Relaxed crystal structures

ThPb (P213), relaxed in r2SCAN:
{"group": "P2_13", "cell": {"a": 6.324}, "sites": [["Th", "4a", 0.1527, 0.1527, 0.1527], ["Pb", "4a", 0.8424, 0.8424, 0.8424]]}

ThPb (P213), relaxed in PBE:
{"group": "P2_13", "cell": {"a": 6.322}, "sites": [["Th", "4a", 0.1492, 0.1492, 0.1492], ["Pb", "4a", 0.8437, 0.8437, 0.8437]]}

ThPb (P4/mmm), relaxed in r2SCAN:
{"group": "P4/mmm", "cell": {"a": 4.226, "c": 3.395}, "sites": [["Th", "1a", 0, 0, 0], ["Pb", "1d", 0.5, 0.5, 0.5]]}

ThPb (Cmcm), relaxed in r2SCAN:
{"group": "Cmcm", "cell": {"a": 4.469, "b": 12.031, "c": 4.755}, "sites": [["Th", "4c", 0, 0.1281, 0.25], ["Pb", "4c", 0, 0.3964, 0.25]]}

ThPb (P63/mmc), relaxed in r2SCAN:
{"group": "P6_3/mmc", "cell": {"a": 4.548, "c": 7.885}, "sites": [["Th", "2a", 0, 0, 0], ["Pb", "2c", "1/3", "2/3", 0.25]]}

ThPb (Fm-3m), relaxed in PBE:
{"group": "Fm-3m", "cell": {"a": 6.488}, "sites": [["Th", "4a", 0, 0, 0], ["Pb", "4b", 0.5, 0.5, 0.5]]}

ThPb (P312), relaxed in r2SCAN:
{"group": "P312", "cell": {"a": 9.854, "c": 6.598}, "sites": [["Th", "6l", 0.2768, -0.0111, 0.2481], ["Pb", "6l", 0.6292, 0.0136, 0.2556], ["Pb", "1a", 0, 0, 0], ["Pb", "1b", 0, 0, 0.5], ["Pb", "1c", "1/3", "2/3", 0], ["Th", "1d", "1/3", "2/3", 0.5], ["Th", "1e", "2/3", "1/3", 0], ["Th", "1f", "2/3", "1/3", 0.5]]}

ThPb (P6322), relaxed in r2SCAN:
{"group": "P6_322", "cell": {"a": 9.55, "c": 6.447}, "sites": [["Th", "6g", 0.2463, 0, 0], ["Pb", "6g", 0.6075, 0, 0], ["Th", "2c", "1/3", "2/3", 0.25], ["Pb", "2d", "1/3", "2/3", 0.75]]}

ThPb (P63/mmc), relaxed in r2SCAN:
{"group": "P6_3/mmc", "cell": {"a": 4.686, "c": 7.156}, "sites": [["Pb", "2a", 0, 0, 0], ["Th", "2c", "1/3", "2/3", 0.25]]}

ThPb (P-6m2), relaxed in r2SCAN:
{"group": "P-6m2", "cell": {"a": 4.825, "c": 3.54}, "sites": [["Th", "1a", 0, 0, 0], ["Pb", "1d", "1/3", "2/3", 0.5]]}

ThPb (Amm2), relaxed in r2SCAN:
{"group": "Amm2", "cell": {"a": 6.643, "b": 17.041, "c": 9.848}, "sites": [["Th", "4d", 0, 0.1416, 0.8615], ["Th", "2b", 0.5, 0, 0.7285], ["Th", "4e", 0.5, 0.1372, 0.1388], ["Th", "8f", 0.2521, 0.3349, 0.0007], ["Pb", "2a", 0, 0, 0.3114], ["Pb", "2a", 0, 0, 0.6357], ["Pb", "4d", 0, 0.3074, 0.6852], ["Pb", "2b", 0.5, 0, 0.3889], ["Pb", "4e", 0.5, 0.3087, 0.3092], ["Pb", "4c", 0.2353, 0, 0.01]]}

ThPb (P4/mmm), relaxed in r2SCAN:
{"group": "P4/mmm", "cell": {"a": 3.629, "c": 4.567}, "sites": [["Th", "1a", 0, 0, 0], ["Pb", "1d", 0.5, 0.5, 0.5]]}

ThPb (Pnma), relaxed in r2SCAN:
{"group": "Pnma", "cell": {"a": 8.371, "b": 4.773, "c": 6.367}, "sites": [["Th", "4c", 0.1899, 0.25, 0.1487], ["Pb", "4c", 0.0434, 0.25, 0.6774]]}
